Relaxed point defects in HgZn2O3 (Fdd2)

Each is one defect in a periodic cell, named by the atoms that it adds and removes. Nearby atoms may have rearranged, and its site needn't be the most stable one. Unless it was free, the lattice is the bulk crystal's, which may come from another functional.

One interstitial Si atom (Hg12O36SiZn24), relaxed in r2SCAN with the lattice free:
73
Lattice="-0.1265 0.0667 -9.4921 -10.1687 -0.0411 4.6094 0.0715 10.224 4.6732" pbc="T T T"
O -0.215 1.691 -8.39
Zn -1.747 1.834 -7.125
O -1.457 3.518 -6.124
O -1.729 0.326 -5.831
Hg -3.41 3.56 -4.83
Zn -3.373 0.051 -4.747
Hg -0.155 6.908 -4.723
O -3.593 8.692 -3.823
O -7.306 4.624 -3.686
O -3.314 5.515 -3.75
O -3.463 1.651 -3.601
O -6.871 2.045 -3.519
Si -7.112 3.406 -2.601
Zn -1.689 5.155 -2.568
Zn -8.936 5.318 -2.644
Zn -4.988 1.708 -2.456
Zn -5.016 8.47 -2.464
Hg -1.789 8.685 -2.476
Hg -9.001 0.944 -2.447
Hg -1.619 1.99 -2.228
Zn -4.543 5.154 -2.226
O -5.698 3.537 -1.789
O -8.423 3.479 -1.626
O -3.015 4.225 -1.437
O -8.393 6.629 -1.386
O -1.478 6.746 -1.426
O -5.187 6.808 -1.433
O -5.016 0.297 -1.156
O -5.054 9.965 -1.064
Hg -0.285 3.485 -0.399
Zn -6.89 9.97 -0.405
Zn -10.121 3.312 -0.263
Zn -6.775 6.795 -0.29
Zn -3.326 0.031 -0.121
Zn -0.025 0.02 -0.105
Zn -0.027 6.867 -0.14
Hg -3.272 6.697 0
Zn -0.029 10.194 -0.023
Zn -3.117 3.371 0.205
Hg -6.684 3.424 0.58
O -9.912 1.649 0.726
O -6.976 8.471 0.822
O -10.177 4.84 1.001
O -0.148 8.519 0.951
O -3.149 8.689 1.038
O -9.948 8.781 0.985
O -6.865 1.434 1.061
O -3.126 1.675 1.052
O -0.134 5.277 1.07
O -6.724 5.425 1.154
O -3.375 4.889 1.402
Zn -8.564 1.599 2.14
Zn -8.568 5.105 2.134
Hg -5.122 8.609 2.126
Zn -8.43 8.287 2.151
Zn -1.643 8.532 2.276
Hg -4.931 1.459 2.427
Zn -1.666 5.135 2.367
Zn -5.054 5.194 2.356
O -8.335 3.364 3.022
O -8.622 6.69 3.259
O -1.769 6.85 3.319
O -5.206 3.523 3.397
O -4.924 6.77 3.448
O -8.455 0.218 3.543
O -1.584 10.009 3.547
O -8.27 9.754 3.586
Zn -6.898 3.292 4.243
Zn -6.57 10.127 4.55
Zn -3.326 6.982 4.558
Hg -6.816 6.846 4.651
O -6.442 8.696 5.88
Hg -8.469 8.493 6.863
